Orthorhombic TiNiB4 from first principles

This crystal was built from ZrNiB4 (Cmmm; itself a constructed crystal) by replacing Zr by Ti.

Our DFT code relaxed the cell in PBEsol, with our DFT code's soft PAW datasets, plane waves to 420 eV, Gaussian smearing of 0.1 eV. A copy was also relaxed with the machine-learned potential PET-OMat-S.

Computing times, on virtual CPUs of a shared AMD EPYC server
Method | k-points | One run
PBEsol (our DFT code) | 6×6×10 | 23 s on 1 CPU
r2SCAN (our DFT code) | 6×6×10 | 53 s on 1 CPU
TM (VASP) | 6×6×10 | not given
HSE06 (our DFT code) | 6×6×10 | 51 s on 4 CPUs
HISS (our DFT code) | 6×6×10 | 62 s on 4 CPUs
PET-OMat-S | n/a | under 1 s on 1 CPU
PBEsol+DMFT (w2dynamics) | 12×6×6 | not given
One run is the wall time to compute the 12-atom cell from scratch, at fixed geometry with those k-points, plus any analysis of its bands, orbitals and charges, which differs between methods. DMFT's k-points and times are for primitive cells, which can have fewer atoms, and one run covers its bands and all the iterations of its loop.

The properties listed below are for a state with no moment on Ni. The resistivity is only the part that phonons cause in a perfect, ordered crystal, by the Boltzmann equation with harmonic phonons and no thermal expansion. In tests, half of 74 compounds measured 1.1 to 2 times r2SCAN's value, or 1.2 to 2.1 times PBEsol's, in part from their defects. A quarter measured more, carbides often several times as much, and a few about a third less than was computed. The mean over directions is the inverse of the mean conductivity, and is near a polycrystal's value.

Property | Method and value
Formation energy (eV/atom) | PBEsol gives −0.500, PET-OMat-S gives −0.442
Volume per atom (Å³) | PBEsol gives 8.07, PET-OMat-S gives 8.28
Resistivity from phonons at 300 K (mean over directions), in μΩ cm | PBEsol gives 41.2
Bulk modulus (GPa) | PBEsol gives 253, PET-OMat-S gives 226

It has no band gap in PBEsol, and the states at the Fermi level are mainly B p, Ni d and Ti d. It has none in HSE06 or HISS either. Dynamical mean-field theory (PBEsol+DMFT in w2dynamics; U = 8.5 eV and J = 0.93 eV on Ni d; U = 3.7 eV and J = 0.57 eV on Ti d) describes the paramagnet at 600 K. Such results depend on U and J. The paramagnet is a Fermi liquid. It has a mass enhancement of 1.1 and no large unscreened d moment.

At 0 K, PBEsol finds no imaginary vibration in a supercell of 192 atoms, though r2SCAN in our DFT code finds an imaginary vibration in a supercell of 192 atoms, which may only come from too few k-points.

The crystal is orthorhombic, Cmmm (No. 65), with a = 7.032 Å, b = 8.944 Å, c = 3.080 Å. Its sites are B 4h (0.119, 0, 1/2), 4j (0, 0.402, 1/2), 8q (0.273, 0.160, 1/2); Ni 4g (0.321, 0, 0); Ti 4i (0, 0.195, 0).